Relaxed structures: CaFI on MoSTe

In the stack, the two sheets are strained by up to about 3% to share a cell.

The stack (Ca22F22I22Mo18S18Te18), relaxed in r2SCAN+rVV10:
120
Lattice="8.8932 0 0 3.6837 19.685 0 0 0 27.1422" pbc="T T F"
S 6.987 0.366 6.999
S 1.262 1.459 6.999
S 4.432 2.553 6.999
S 7.601 3.646 6.999
S 1.877 4.74 6.999
S 5.046 5.834 6.999
S 8.215 6.927 6.999
S 2.491 8.021 6.999
S 5.66 9.114 7
S 8.829 10.208 7
S 3.105 11.301 6.999
S 6.274 12.395 6.999
S 9.442 13.489 6.998
S 3.718 14.583 6.999
S 6.888 15.676 6.999
S 10.057 16.77 7
S 4.333 17.863 7
S 7.502 18.957 7
Mo 8.891 -0.001 8.468
Mo 3.166 1.093 8.468
Mo 6.336 2.187 8.468
Mo 9.505 3.281 8.468
Mo 3.781 4.374 8.468
Mo 6.95 5.467 8.467
Mo 10.119 6.561 8.468
Mo 4.395 7.655 8.469
Mo 7.564 8.748 8.471
Mo 10.733 9.842 8.471
Mo 5.009 10.936 8.469
Mo 8.178 12.029 8.466
Mo 11.347 13.122 8.465
Mo 5.623 14.216 8.466
Mo 8.792 15.31 8.468
Mo 11.961 16.404 8.47
Mo 6.237 17.497 8.47
Mo 9.406 18.591 8.469
Te 6.985 0.368 10.358
Te 1.259 1.46 10.357
Te 4.428 2.551 10.359
Te 7.599 3.645 10.361
Te 1.878 4.739 10.36
Te 5.047 5.831 10.359
Te 8.215 6.924 10.36
Te 2.489 8.019 10.363
Te 5.657 9.114 10.364
Te 8.827 10.208 10.364
Te 3.105 11.303 10.362
Te 6.275 12.397 10.355
Te 9.443 13.487 10.352
Te 3.717 14.578 10.355
Te 6.886 15.672 10.362
Te 10.056 16.768 10.364
Te 4.332 17.863 10.364
Te 7.501 18.958 10.362
I 2.098 1.064 14.309
I 5.666 2.854 14.307
I 9.231 4.644 14.306
I 3.906 6.434 14.307
I 7.476 8.224 14.306
I 2.151 10.011 14.306
I 5.718 11.8 14.31
I 9.289 13.592 14.313
I 3.966 15.384 14.31
I 7.534 17.171 14.307
I 11.103 18.958 14.308
Ca 4.756 0.17 15.967
Ca 8.325 1.96 15.967
Ca 3.001 3.749 15.967
Ca 6.57 5.538 15.967
Ca 10.139 7.328 15.967
Ca 4.814 9.118 15.967
Ca 8.383 10.907 15.967
Ca 3.058 12.697 15.967
Ca 6.627 14.487 15.967
Ca 10.196 16.276 15.967
Ca 4.872 18.065 15.967
F 0.31 0.17 17.222
F 6.541 1.065 17.223
F 3.879 1.96 17.223
F 1.217 2.855 17.222
F 7.447 3.75 17.222
F 4.786 4.644 17.222
F 2.123 5.538 17.223
F 8.355 6.432 17.222
F 5.691 7.328 17.223
F 3.029 8.223 17.223
F 9.261 9.118 17.223
F 6.599 10.012 17.223
F 3.936 10.907 17.223
F 10.167 11.802 17.223
F 7.506 12.697 17.223
F 4.842 13.592 17.221
F 11.074 14.486 17.222
F 8.411 15.381 17.223
F 5.75 16.275 17.222
F 11.98 17.171 17.223
F 9.318 18.065 17.223
F 6.656 18.96 17.223
Ca 2.094 1.064 18.494
Ca 5.663 2.854 18.494
Ca 9.232 4.644 18.494
Ca 3.908 6.433 18.494
Ca 7.476 8.223 18.494
Ca 2.152 10.012 18.494
Ca 5.72 11.802 18.494
Ca 9.289 13.592 18.493
Ca 3.965 15.381 18.494
Ca 7.534 17.171 18.494
Ca 11.102 18.96 18.494
I 4.756 0.17 20.141
I 8.325 1.959 20.141
I 3.001 3.749 20.141
I 6.57 5.539 20.141
I 10.138 7.328 20.141
I 4.814 9.118 20.141
I 8.383 10.907 20.141
I 3.058 12.697 20.141
I 6.627 14.486 20.141
I 10.196 16.276 20.141
I 4.871 18.065 20.141
